Relaxed structures from a DFT study of B on Si's site next to interstitial H in Si3N4 (P63/m)

They can include metastable forms and reference structures, such as a clean host or a free molecule. Learned potentials proposed many of the starting structures, and made any amorphous part.

A periodic cell (BHN96Si71), relaxed in HSE06:
169
Lattice="0 -13.1593 0 11.3963 -6.5797 0 -3.7988 6.5797 11.6104" pbc="T T T"
Si 11.155 -17.125 0.735
N 8.533 -15.303 0.732
Si 5.384 -14.669 0.718
Si 9.947 -14.318 0.736
N 5.192 -12.945 0.722
N 1.355 -11.21 0.723
N 8.97 -11.195 0.725
Si 7.384 -10.492 0.725
N -0.14 -8.839 0.696
N 4.874 -8.779 0.723
N 7.615 -8.781 0.728
Si 9.2 -8.108 0.732
B 2.119 -7.763 0.736
Si 6.246 -7.735 0.726
N 1.521 -6.42 0.723
N 8.994 -6.385 0.73
N 5.167 -4.615 0.725
Si 3.59 -3.898 0.725
N 1.02 -2.174 0.729
N 3.796 -2.186 0.721
Si 2.417 -1.149 0.726
N 2.494 -8.388 2.044
N 10.363 -17.592 2.191
Si 7.779 -15.832 2.185
N 6.2 -15.128 2.181
N 2.389 -13.361 2.179
N 9.969 -13.365 2.177
Si 5.165 -11.995 2.176
Si 2.202 -11.636 2.17
Si 9.807 -11.643 2.175
N 6.579 -10.993 2.178
N 3.785 -10.946 2.173
Si 4.015 -9.23 2.151
N 10.03 -8.556 2.189
N 6.197 -6.786 2.177
Si 1.396 -5.435 2.164
Si 8.957 -5.44 2.186
Si 5.999 -5.065 2.178
N 0.009 -4.403 2.154
N 2.782 -4.395 2.176
N 7.586 -4.39 2.183
Si 0.217 -2.683 2.18
Si 1.603 -8.071 3.527
N 8.614 -15.337 3.627
Si 5.377 -14.671 3.631
Si 10.021 -14.317 3.62
N 5.195 -12.947 3.628
N 1.376 -11.178 3.622
N 8.975 -11.186 3.626
Si -0.212 -10.483 3.622
Si 7.386 -10.491 3.628
N 0.013 -8.771 3.574
N 4.823 -8.757 3.615
N 7.599 -8.778 3.636
Si 9.19 -8.107 3.644
Si 6.221 -7.736 3.628
N 1.398 -6.361 3.617
N 8.995 -6.386 3.638
N 5.166 -4.615 3.631
Si 3.585 -3.903 3.63
N 1.015 -2.177 3.634
N 3.791 -2.189 3.635
Si 2.413 -1.15 3.63
N 2.422 -8.539 5.014
Si 5.175 -12.002 5.081
Si 2.209 -11.634 5.076
N 3.798 -10.961 5.079
N 6.582 -10.989 5.082
Si 4.005 -9.245 5.06
N -1.406 -6.787 5.073
N 6.193 -6.787 5.081
Si 1.377 -5.424 5.07
Si 8.977 -5.43 5.084
Si -1.59 -5.062 5.077
Si 6.007 -5.064 5.081
N -0.002 -4.385 5.076
N 2.779 -4.405 5.079
N 7.597 -4.388 5.084
Si 0.21 -2.672 5.089
Si 7.808 -2.672 5.08
N -1.375 -1.969 5.104
N 6.223 -1.966 5.078
N 2.383 -0.201 5.081
N -1.018 2.175 5.075
N 8.616 -15.332 6.531
N 5.206 -12.953 6.531
N 1.374 -11.187 6.529
N 8.973 -11.191 6.53
Si -0.211 -10.485 6.525
Si 7.388 -10.49 6.533
N 0.002 -8.772 6.508
N 4.812 -8.749 6.519
Si 1.594 -8.1 6.486
Si -1.378 -7.732 6.525
Si 6.218 -7.735 6.532
N 1.408 -6.377 6.517
N 9.009 -6.375 6.54
N 5.171 -4.617 6.534
Si 3.588 -3.909 6.53
N 1.017 -2.172 6.54
N 3.798 -2.193 6.532
Si 5.388 -1.518 6.531
Si 2.418 -1.151 6.533
N 7.599 -8.775 6.555
Si 9.191 -8.1 6.565
Si 5.175 -12.008 7.984
N 3.799 -10.965 7.981
N 6.58 -10.984 7.986
Si 4.009 -9.249 7.973
N 2.425 -8.543 7.956
N -1.411 -6.784 7.978
N 6.198 -6.791 7.989
Si 1.38 -5.43 7.971
Si -1.585 -5.059 7.98
Si 6.008 -5.065 7.985
N 0.004 -4.386 7.976
N 2.783 -4.412 7.981
N 7.596 -4.385 7.985
Si 0.216 -2.672 7.996
Si 7.809 -2.671 7.982
N -1.366 -1.96 8.031
N 6.225 -1.97 7.981
N 2.39 -0.205 7.985
Si -2.419 1.161 7.983
Si 2.208 1.52 7.981
N -1.018 2.178 7.977
Si 7.39 -10.499 9.437
N -0.003 -8.77 9.417
N 4.822 -8.759 9.432
Si 1.584 -8.094 9.411
Si -1.381 -7.732 9.43
Si 6.225 -7.738 9.442
N 1.399 -6.371 9.426
N -2.416 -4.602 9.433
N 5.177 -4.614 9.438
Si 3.588 -3.915 9.434
N 1.02 -2.176 9.446
N 3.798 -2.201 9.435
Si 5.388 -1.529 9.434
Si 2.422 -1.156 9.436
N -2.391 0.224 9.437
N 5.189 0.192 9.428
N 1.371 1.968 9.432
Si -0.21 2.677 9.428
N -2.78 4.402 9.435
N 7.63 -8.772 9.491
Si -2.168 -1.48 9.504
Si 5.164 -12.023 10.881
N 3.794 -10.969 10.884
N 6.583 -11.041 10.87
Si 3.989 -9.253 10.88
N 2.408 -8.547 10.867
N -1.408 -6.785 10.881
N 6.189 -6.791 10.893
Si 1.367 -5.418 10.878
Si -1.596 -5.063 10.889
Si 6.012 -5.066 10.89
N -0.015 -4.369 10.884
N 2.78 -4.414 10.883
N 7.61 -4.404 10.906
Si 0.214 -2.654 10.91
Si 7.816 -2.683 10.889
N 6.232 -1.976 10.886
N 2.399 -0.205 10.886
Si -2.398 1.146 10.894
Si 2.205 1.517 10.884
N -1.014 2.186 10.882
N -1.316 -1.811 11.015
H -3.45 -2.073 11.443

A periodic cell (BHN96Si71, charge -2), relaxed in HSE06:
169
Lattice="0 -13.1593 0 11.3963 -6.5797 0 -3.7988 6.5797 11.6104" pbc="T T T"
N 8.525 -15.271 0.72
Si 5.384 -14.68 0.716
Si 10.054 -14.361 0.723
N 5.197 -12.953 0.72
N 1.354 -11.237 0.725
N 8.967 -11.179 0.724
Si 7.379 -10.489 0.724
Si -0.213 -10.437 0.727
N 4.925 -8.876 0.725
N -0.112 -8.826 0.726
N 7.616 -8.778 0.727
Si 9.195 -8.096 0.734
Si 6.226 -7.752 0.727
B 2.496 -7.492 0.724
H 3.556 -6.892 0.724
N 1.407 -6.377 0.724
N 8.982 -6.381 0.73
N 5.18 -4.594 0.725
Si 3.582 -3.914 0.723
N 1.015 -2.165 0.729
N 3.794 -2.194 0.722
Si 2.42 -1.149 0.725
N 2.534 -8.389 2.083
Si 1.365 -5.432 2.142
N 10.39 -17.624 2.191
Si 7.797 -15.823 2.164
N 6.2 -15.135 2.182
N 2.399 -13.367 2.182
N 9.96 -13.358 2.174
Si 5.165 -12 2.175
Si 9.8 -11.651 2.171
Si 2.198 -11.634 2.163
N 3.789 -10.962 2.186
N 6.588 -11.009 2.181
Si 4.012 -9.235 2.16
N 10.03 -8.534 2.191
N 6.187 -6.793 2.176
Si 8.98 -5.431 2.185
Si 6.008 -5.066 2.173
N -0.01 -4.379 2.169
N 2.773 -4.39 2.179
N 7.595 -4.389 2.184
Si 0.21 -2.673 2.181
Si 1.616 -8.08 3.492
N 8.618 -15.336 3.622
Si 5.38 -14.678 3.629
Si 10.035 -14.317 3.599
N 5.2 -12.954 3.63
N 1.378 -11.187 3.627
N 8.974 -11.182 3.631
Si -0.211 -10.482 3.61
Si 7.386 -10.493 3.629
N 0.019 -8.773 3.623
N 4.86 -8.795 3.631
N 7.605 -8.78 3.633
Si 9.19 -8.101 3.649
Si 6.224 -7.743 3.629
N 1.384 -6.358 3.608
N 8.984 -6.385 3.644
N 5.17 -4.616 3.628
Si 3.583 -3.91 3.623
N 1.013 -2.169 3.637
N 3.793 -2.194 3.642
Si 2.417 -1.152 3.631
N 2.43 -8.535 5.016
Si 5.176 -12.004 5.081
Si 2.209 -11.634 5.074
N 3.799 -10.966 5.088
N 6.585 -10.997 5.085
Si 4.008 -9.246 5.06
N -1.41 -6.788 5.07
N 6.191 -6.789 5.081
Si 1.373 -5.433 5.056
Si 8.979 -5.432 5.089
Si -1.59 -5.065 5.075
Si 6.009 -5.065 5.077
N -0.002 -4.384 5.08
N 2.779 -4.41 5.077
N 7.598 -4.388 5.086
Si 0.207 -2.672 5.09
Si 7.815 -2.673 5.07
N -1.374 -1.964 5.11
N 6.225 -1.969 5.079
N 2.389 -0.203 5.084
N -1.016 2.169 5.077
N 8.617 -15.332 6.528
N 5.205 -12.956 6.532
N 1.372 -11.192 6.531
N 8.973 -11.192 6.531
Si -0.214 -10.488 6.526
Si 7.388 -10.49 6.538
N 0.002 -8.775 6.52
N 4.814 -8.753 6.523
N 7.599 -8.777 6.538
Si 1.597 -8.103 6.477
Si -1.374 -7.732 6.519
Si 6.219 -7.737 6.536
N 1.406 -6.378 6.512
N 9.005 -6.377 6.546
N 5.173 -4.614 6.529
Si 3.587 -3.914 6.526
N 1.015 -2.172 6.54
N 3.798 -2.196 6.533
Si 5.389 -1.52 6.531
Si 2.416 -1.154 6.535
Si 9.193 -8.102 6.582
Si 5.179 -12.005 7.987
N 3.798 -10.966 7.979
N 6.582 -10.99 7.987
Si 4.011 -9.248 7.977
N 2.423 -8.547 7.951
N -1.409 -6.784 7.975
N 6.188 -6.79 7.986
Si 1.376 -5.431 7.966
Si -1.589 -5.056 7.986
Si 6.008 -5.068 7.985
N 0.002 -4.387 7.969
N 2.786 -4.419 7.974
N 7.596 -4.385 7.98
Si 0.208 -2.668 8.002
Si 7.811 -2.674 7.98
N -1.37 -1.956 8.044
N 6.228 -1.966 7.981
N 2.391 -0.206 7.985
Si -2.423 1.147 8.002
Si 2.209 1.519 7.983
N -1.02 2.172 7.979
N -0.005 -8.774 9.412
N 4.816 -8.756 9.429
N 7.616 -8.773 9.438
Si 1.582 -8.1 9.407
Si -1.379 -7.731 9.429
N 1.401 -6.376 9.419
N -2.42 -4.608 9.433
N 5.175 -4.602 9.428
Si 3.587 -3.915 9.431
N 1.061 -2.215 9.43
N 3.806 -2.2 9.433
Si 5.391 -1.521 9.436
Si 2.424 -1.163 9.437
N 5.184 0.196 9.428
N 1.37 1.964 9.432
Si -0.216 2.67 9.433
N -2.783 4.41 9.431
Si 7.387 -10.482 9.454
Si 6.235 -7.738 9.456
N -2.414 0.222 9.45
Si -2.184 -1.5 9.567
Si 5.18 -12.009 10.887
N 3.795 -10.968 10.879
N 6.591 -11.044 10.874
Si 3.997 -9.242 10.887
N 2.4 -8.555 10.86
N -1.4 -6.787 10.878
N 6.161 -6.779 10.882
Si 1.366 -5.422 10.875
Si -1.6 -5.054 10.897
Si 6.002 -5.072 10.888
N -0.009 -4.383 10.871
N 2.789 -4.43 10.877
N 7.587 -4.379 10.891
Si 0.213 -2.656 10.901
Si 7.809 -2.674 10.888
N 6.233 -1.954 10.887
N 2.388 -0.213 10.888
Si -2.433 1.148 10.916
Si 2.209 1.514 10.887
N -1.026 2.19 10.878
N -1.265 -1.81 10.977

A periodic cell (BHN96Si71), relaxed in DD-r2SCAN (24.8% exact exchange):
169
Lattice="0 -13.1054 0 11.3496 -6.5527 0 -3.7832 6.5527 11.5686" pbc="T T T"
N 8.497 -15.242 0.731
Si 5.361 -14.607 0.717
Si 9.905 -14.259 0.734
N 5.172 -12.89 0.721
N 1.353 -11.162 0.721
N 8.936 -11.149 0.724
Si -0.239 -10.505 0.733
Si 7.357 -10.449 0.724
N -0.147 -8.807 0.7
N 4.853 -8.744 0.722
N 7.584 -8.745 0.727
Si 9.162 -8.072 0.731
B 2.12 -7.724 0.736
Si 6.219 -7.705 0.725
N 1.514 -6.389 0.722
N 8.956 -6.357 0.729
N 5.148 -4.596 0.724
Si 3.577 -3.882 0.723
N 1.014 -2.166 0.728
N 3.781 -2.177 0.72
Si 2.406 -1.146 0.725
N 2.485 -8.353 2.041
Si 3.999 -9.193 2.146
N 0.009 -4.384 2.149
N 10.323 -17.521 2.184
Si 7.746 -15.767 2.178
N 6.173 -15.065 2.175
N 2.379 -13.307 2.172
N 9.928 -13.312 2.17
Si 5.147 -11.944 2.17
Si 2.195 -11.589 2.164
Si 9.767 -11.597 2.169
N 3.771 -10.902 2.167
N 6.555 -10.946 2.171
N 9.987 -8.519 2.183
N 6.172 -6.76 2.171
Si 1.391 -5.41 2.159
Si 8.922 -5.416 2.179
Si 5.975 -5.046 2.172
N 2.773 -4.375 2.17
N 7.555 -4.372 2.176
Si 0.214 -2.671 2.173
Si 1.596 -8.035 3.517
N 8.578 -15.275 3.615
Si 5.354 -14.609 3.619
Si 9.979 -14.26 3.608
N 5.174 -12.892 3.616
N 1.373 -11.133 3.611
N 8.94 -11.141 3.615
Si -0.208 -10.44 3.61
Si 7.359 -10.448 3.616
N 0.013 -8.735 3.565
N 4.803 -8.723 3.605
N 7.568 -8.742 3.624
Si 9.151 -8.071 3.632
Si 6.195 -7.706 3.617
N 8.958 -6.357 3.627
N 1.392 -6.332 3.605
N 5.147 -4.597 3.62
Si 3.573 -3.887 3.618
N 1.009 -2.168 3.622
N 3.775 -2.18 3.623
Si 2.402 -1.147 3.618
Si 3.987 -9.207 5.044
N 2.411 -8.503 4.998
Si 5.156 -11.951 5.064
Si 2.201 -11.589 5.059
N 3.783 -10.916 5.062
N 6.557 -10.942 5.065
N -1.4 -6.761 5.056
N 6.169 -6.761 5.064
Si 1.373 -5.399 5.054
Si 8.942 -5.405 5.067
Si -1.582 -5.043 5.06
Si 5.984 -5.045 5.064
N -0.001 -4.367 5.059
N 2.77 -4.385 5.062
N 7.567 -4.37 5.067
Si 0.207 -2.66 5.072
Si 7.773 -2.661 5.063
N -1.371 -1.96 5.086
N 6.195 -1.957 5.061
N 2.374 -0.202 5.064
N -1.012 2.168 5.058
N 8.579 -15.27 6.508
N 5.185 -12.897 6.509
N 1.371 -11.141 6.507
N 8.938 -11.146 6.508
Si -0.207 -10.442 6.503
Si 7.361 -10.447 6.511
N 0.002 -8.736 6.487
N 4.791 -8.714 6.497
N 7.569 -8.739 6.532
Si 1.587 -8.064 6.465
Si 9.153 -8.063 6.542
Si -1.373 -7.702 6.503
Si 6.192 -7.705 6.51
N 1.403 -6.348 6.495
N 8.973 -6.346 6.518
N 5.152 -4.599 6.512
Si 3.576 -3.893 6.508
N 1.011 -2.164 6.518
N 3.783 -2.183 6.509
Si 5.366 -1.509 6.509
Si 2.407 -1.148 6.51
Si 3.991 -9.211 7.946
N 2.413 -8.507 7.929
Si 1.377 -5.405 7.944
N 0.004 -4.368 7.949
Si 5.156 -11.957 7.957
N 3.784 -10.919 7.954
N 6.555 -10.938 7.959
N -1.404 -6.758 7.951
N 6.173 -6.765 7.962
Si -1.577 -5.04 7.953
Si 5.985 -5.046 7.958
N 2.774 -4.392 7.953
N 7.565 -4.366 7.958
Si 0.213 -2.661 7.968
Si 7.775 -2.659 7.955
N -1.362 -1.951 8.003
N 6.198 -1.96 7.954
N 2.381 -0.206 7.957
Si -2.407 1.159 7.956
Si 2.201 1.511 7.953
N -1.011 2.171 7.95
Si 7.363 -10.455 9.405
N -0.003 -8.733 9.385
N 4.8 -8.724 9.4
Si 1.577 -8.058 9.379
Si -1.377 -7.702 9.397
Si 6.199 -7.708 9.41
N 1.394 -6.342 9.394
N -2.403 -4.583 9.4
N 5.158 -4.596 9.405
Si 3.576 -3.899 9.402
N 1.015 -2.168 9.413
N 3.783 -2.192 9.402
Si 5.366 -1.519 9.402
Si 2.411 -1.153 9.403
N -2.381 0.225 9.404
N 5.168 0.194 9.395
N 1.368 1.959 9.399
Si -0.207 2.666 9.396
N -2.77 4.383 9.402
N 7.599 -8.736 9.456
Si -2.161 -1.472 9.47
Si 5.145 -11.972 10.842
N 6.559 -10.996 10.832
N 3.779 -10.924 10.846
Si 3.97 -9.214 10.842
N 2.397 -8.511 10.83
N -1.402 -6.758 10.843
Si 1.364 -5.394 10.841
N -0.013 -4.352 10.846
N 2.771 -4.395 10.845
N 6.205 -1.966 10.848
N 2.389 -0.207 10.848
Si 2.196 1.508 10.847
N -1.007 2.179 10.844
N 6.164 -6.765 10.856
Si -1.588 -5.043 10.85
Si 5.989 -5.047 10.852
N 7.579 -4.384 10.867
Si 7.782 -2.67 10.851
Si 0.213 -2.643 10.872
Si -2.386 1.144 10.855
N -1.31 -1.803 10.975
H -3.406 -2.055 11.438

A periodic cell (BHN96Si71, charge -2), relaxed in DD-r2SCAN (24.8% exact exchange):
169
Lattice="0 -13.1054 0 11.3496 -6.5527 0 -3.7832 6.5527 11.5686" pbc="T T T"
N 8.491 -15.21 0.719
Si 5.362 -14.618 0.714
Si 10.014 -14.301 0.721
N 5.178 -12.898 0.719
N 1.353 -11.191 0.724
N 8.934 -11.134 0.722
Si -0.207 -10.394 0.725
Si 7.353 -10.447 0.723
N -0.112 -8.79 0.725
N 4.902 -8.839 0.724
N 7.586 -8.742 0.726
Si 9.157 -8.059 0.732
Si 6.199 -7.723 0.725
B 2.484 -7.457 0.723
H 3.541 -6.856 0.723
N 8.946 -6.352 0.729
N 1.398 -6.344 0.722
N 5.162 -4.575 0.724
Si 3.571 -3.899 0.722
N 1.01 -2.157 0.727
N 3.779 -2.185 0.72
Si 2.409 -1.146 0.723
N 2.523 -8.356 2.08
Si 1.361 -5.407 2.136
N 10.35 -17.55 2.184
Si 7.764 -15.757 2.157
N 6.174 -15.072 2.175
N 2.39 -13.314 2.176
N 9.921 -13.304 2.168
Si 5.148 -11.95 2.168
Si 2.191 -11.588 2.157
Si 9.762 -11.605 2.164
N 6.564 -10.961 2.174
N 3.776 -10.918 2.179
Si 3.995 -9.198 2.153
N 9.988 -8.497 2.184
N 6.162 -6.767 2.169
Si 8.946 -5.405 2.178
Si 5.985 -5.047 2.166
N -0.01 -4.359 2.163
N 2.765 -4.372 2.172
N 7.565 -4.37 2.177
Si 0.207 -2.661 2.174
Si 1.608 -8.044 3.481
N 8.581 -15.274 3.61
Si 5.358 -14.616 3.616
Si 9.993 -14.26 3.588
N 5.18 -12.899 3.618
N 1.376 -11.142 3.616
N 8.94 -11.136 3.619
Si 7.359 -10.45 3.617
Si -0.206 -10.439 3.598
N 4.838 -8.759 3.619
N 0.019 -8.737 3.611
N 7.575 -8.744 3.621
Si 9.152 -8.065 3.636
Si 6.197 -7.713 3.616
N 8.949 -6.355 3.632
N 1.379 -6.329 3.596
N 5.151 -4.598 3.616
Si 3.572 -3.895 3.611
N 1.008 -2.161 3.625
N 3.778 -2.185 3.63
Si 2.406 -1.149 3.618
Si 3.989 -9.207 5.043
N 2.419 -8.499 5
Si 1.37 -5.408 5.039
Si 5.157 -11.953 5.064
Si 2.202 -11.589 5.057
N 6.561 -10.95 5.068
N 3.785 -10.92 5.07
N -1.403 -6.762 5.053
N 6.166 -6.763 5.063
Si 8.945 -5.407 5.071
Si -1.582 -5.046 5.058
Si 5.986 -5.047 5.06
N -0.001 -4.366 5.063
N 2.77 -4.39 5.059
N 7.568 -4.37 5.068
Si 0.204 -2.66 5.073
Si 7.781 -2.661 5.053
N -1.369 -1.955 5.092
N 6.198 -1.96 5.062
N 2.38 -0.205 5.067
N -1.009 2.162 5.06
N 8.581 -15.27 6.505
N 5.184 -12.9 6.51
N 1.37 -11.147 6.508
N 8.939 -11.147 6.508
Si -0.209 -10.445 6.504
Si 7.361 -10.447 6.516
N 0.003 -8.739 6.497
N 4.794 -8.718 6.5
N 7.569 -8.74 6.515
Si 1.59 -8.067 6.455
Si -1.37 -7.702 6.497
Si 6.193 -7.707 6.513
N 1.401 -6.349 6.49
N 8.968 -6.348 6.523
N 5.155 -4.596 6.506
Si 3.576 -3.897 6.503
N 1.01 -2.165 6.517
N 3.783 -2.187 6.51
Si 5.367 -1.511 6.508
Si 2.406 -1.152 6.512
Si 9.155 -8.066 6.559
Si 3.993 -9.21 7.95
N 2.412 -8.511 7.924
N -1.402 -6.758 7.947
Si 1.373 -5.406 7.939
N 0.003 -4.369 7.942
N 2.777 -4.399 7.947
Si 5.16 -11.954 7.959
N 3.783 -10.92 7.951
N 6.558 -10.943 7.959
N 6.163 -6.764 7.957
Si -1.581 -5.038 7.958
Si 5.985 -5.049 7.957
N 7.565 -4.366 7.951
Si 0.205 -2.656 7.975
Si 7.777 -2.662 7.952
N 6.201 -1.956 7.953
N -1.365 -1.946 8.015
N 2.383 -0.208 7.957
Si -2.411 1.145 7.973
Si 2.201 1.51 7.955
N -1.013 2.165 7.952
Si 7.361 -10.439 9.421
N -0.005 -8.738 9.379
N 4.795 -8.72 9.396
N 7.585 -8.737 9.405
Si 1.576 -8.064 9.375
Si -1.374 -7.701 9.396
Si 6.208 -7.708 9.422
N 1.397 -6.347 9.386
N -2.407 -4.59 9.4
N 5.157 -4.584 9.395
Si 3.576 -3.898 9.398
N 1.055 -2.207 9.397
N 3.791 -2.191 9.4
Si 5.368 -1.511 9.403
Si 2.413 -1.16 9.404
N -2.403 0.224 9.417
N 5.164 0.198 9.396
N 1.367 1.955 9.399
Si -0.212 2.659 9.401
N -2.773 4.391 9.398
Si -2.176 -1.491 9.533
Si 5.162 -11.957 10.849
N 6.567 -10.996 10.835
N 3.781 -10.922 10.841
Si 3.98 -9.203 10.849
N 2.389 -8.519 10.822
N -1.393 -6.761 10.84
N 6.137 -6.752 10.843
Si 1.364 -5.398 10.837
Si 5.979 -5.053 10.85
N -0.007 -4.366 10.833
N 2.781 -4.409 10.839
Si 7.775 -2.661 10.85
N 6.206 -1.945 10.849
N 2.379 -0.214 10.85
Si 2.201 1.506 10.849
N -1.019 2.181 10.84
Si -1.592 -5.036 10.859
N 7.556 -4.36 10.852
Si 0.212 -2.646 10.863
N -1.26 -1.804 10.934
Si -2.422 1.146 10.877

A periodic cell (BHN96Si71), relaxed in r2SCAN:
169
Lattice="0 -13.173 0 11.4081 -6.5865 0 -3.8027 6.5865 11.6245" pbc="T T T"
N 8.54 -15.32 0.735
Si 5.389 -14.682 0.721
Si 9.956 -14.333 0.737
N 5.199 -12.957 0.724
N 1.36 -11.218 0.725
N 8.981 -11.207 0.727
Si -0.241 -10.559 0.736
Si 7.395 -10.504 0.727
N -0.148 -8.852 0.704
N 4.879 -8.79 0.726
N 7.623 -8.79 0.731
Si 9.209 -8.113 0.734
B 2.132 -7.762 0.739
Si 6.251 -7.744 0.728
N 1.523 -6.423 0.726
N 9.003 -6.39 0.732
N 5.174 -4.62 0.728
Si 3.596 -3.903 0.727
N 1.019 -2.176 0.731
N 3.8 -2.188 0.724
Si 2.418 -1.151 0.728
N 2.498 -8.394 2.05
N 10.376 -17.612 2.195
Si 7.785 -15.848 2.189
N 6.205 -15.142 2.186
N 2.391 -13.375 2.182
N 9.979 -13.38 2.18
Si 5.174 -12.006 2.18
Si 9.818 -11.657 2.179
Si 2.206 -11.649 2.174
N 3.791 -10.958 2.177
N 6.588 -11.003 2.182
Si 4.019 -9.24 2.156
N 10.039 -8.563 2.193
N 6.203 -6.795 2.181
Si 1.399 -5.437 2.17
Si 8.968 -5.444 2.19
Si 6.006 -5.073 2.183
N 0.009 -4.406 2.159
N 2.787 -4.398 2.18
N 7.594 -4.394 2.187
Si 0.215 -2.684 2.184
Si 1.605 -8.076 3.534
N 8.622 -15.353 3.632
Si 5.382 -14.684 3.637
Si 10.03 -14.333 3.625
N 5.201 -12.959 3.633
N 1.38 -11.19 3.628
N 8.986 -11.199 3.632
Si -0.209 -10.494 3.628
Si 7.397 -10.502 3.634
N 0.014 -8.779 3.582
N 4.828 -8.768 3.622
N 7.607 -8.787 3.641
Si 9.199 -8.113 3.65
Si 6.227 -7.745 3.634
N 1.4 -6.364 3.623
N 9.005 -6.39 3.644
N 5.173 -4.621 3.637
Si 3.591 -3.907 3.636
N 1.015 -2.179 3.64
N 3.795 -2.191 3.64
Si 2.414 -1.152 3.636
N 2.424 -8.546 5.022
Si 5.183 -12.012 5.088
Si 2.212 -11.648 5.084
N 3.802 -10.972 5.087
N 6.591 -10.999 5.089
Si 4.008 -9.254 5.068
N -1.407 -6.796 5.08
N 6.2 -6.796 5.089
Si 1.381 -5.427 5.078
Si 8.989 -5.433 5.091
Si -1.59 -5.07 5.084
Si 6.014 -5.071 5.089
N -0.001 -4.389 5.084
N 2.784 -4.408 5.087
N 7.606 -4.392 5.092
Si 0.208 -2.674 5.096
Si 7.814 -2.674 5.087
N -1.377 -1.97 5.111
N 6.228 -1.967 5.085
N 2.386 -0.202 5.088
N -1.017 2.178 5.082
N 8.623 -15.348 6.54
N 5.212 -12.964 6.54
N 1.377 -11.199 6.538
N 8.984 -11.204 6.539
Si -0.208 -10.496 6.534
Si 7.399 -10.501 6.542
N 0.002 -8.781 6.518
N 4.816 -8.758 6.529
Si 1.596 -8.105 6.496
Si -1.381 -7.742 6.534
Si 6.224 -7.745 6.542
N 1.411 -6.381 6.526
N 9.019 -6.38 6.549
N 5.178 -4.623 6.543
Si 3.594 -3.913 6.54
N 1.017 -2.175 6.549
N 3.802 -2.195 6.541
Si 5.393 -1.517 6.54
Si 2.419 -1.154 6.542
N 7.608 -8.784 6.563
Si 9.2 -8.105 6.574
Si 5.182 -12.019 7.995
N 3.803 -10.976 7.993
N 6.589 -10.995 7.997
Si 4.011 -9.258 7.985
N 2.426 -8.55 7.968
N -1.412 -6.792 7.989
N 6.204 -6.8 8
Si 1.384 -5.433 7.983
Si -1.585 -5.066 7.991
Si 6.016 -5.072 7.996
N 0.004 -4.391 7.987
N 2.789 -4.416 7.992
N 7.604 -4.389 7.996
Si 0.214 -2.674 8.007
Si 7.815 -2.673 7.993
N -1.368 -1.96 8.042
N 6.23 -1.97 7.992
N 2.392 -0.207 7.996
Si -2.419 1.165 7.994
Si 2.212 1.519 7.992
N -1.017 2.182 7.989
N -0.003 -8.778 9.43
N 4.825 -8.768 9.446
Si 1.585 -8.1 9.424
Si -1.384 -7.741 9.442
N 1.401 -6.375 9.439
N -2.416 -4.607 9.446
Si 3.595 -3.92 9.447
N 3.802 -2.203 9.448
Si 5.393 -1.527 9.447
Si 2.423 -1.158 9.449
N -2.393 0.226 9.45
N 5.194 0.194 9.44
N 1.374 1.969 9.445
Si -0.208 2.68 9.441
N -2.784 4.406 9.447
Si 7.401 -10.51 9.45
N 7.638 -8.781 9.502
Si 6.231 -7.748 9.456
N 5.184 -4.62 9.451
N 1.021 -2.18 9.459
Si -2.171 -1.479 9.517
Si 5.171 -12.034 10.895
N 6.593 -11.055 10.884
N 3.798 -10.981 10.899
Si 3.991 -9.262 10.895
N 2.409 -8.555 10.882
N -1.41 -6.792 10.896
N 6.196 -6.799 10.908
Si 1.372 -5.422 10.893
Si -1.597 -5.069 10.903
Si 6.02 -5.073 10.904
N -0.013 -4.374 10.899
N 2.785 -4.418 10.898
N 7.618 -4.407 10.92
Si 0.214 -2.657 10.925
Si 7.822 -2.683 10.903
N 6.237 -1.976 10.9
N 2.4 -0.207 10.901
Si -2.399 1.15 10.908
Si 2.207 1.516 10.899
N -1.013 2.189 10.896
N -1.315 -1.811 11.029
H -3.423 -2.066 11.493
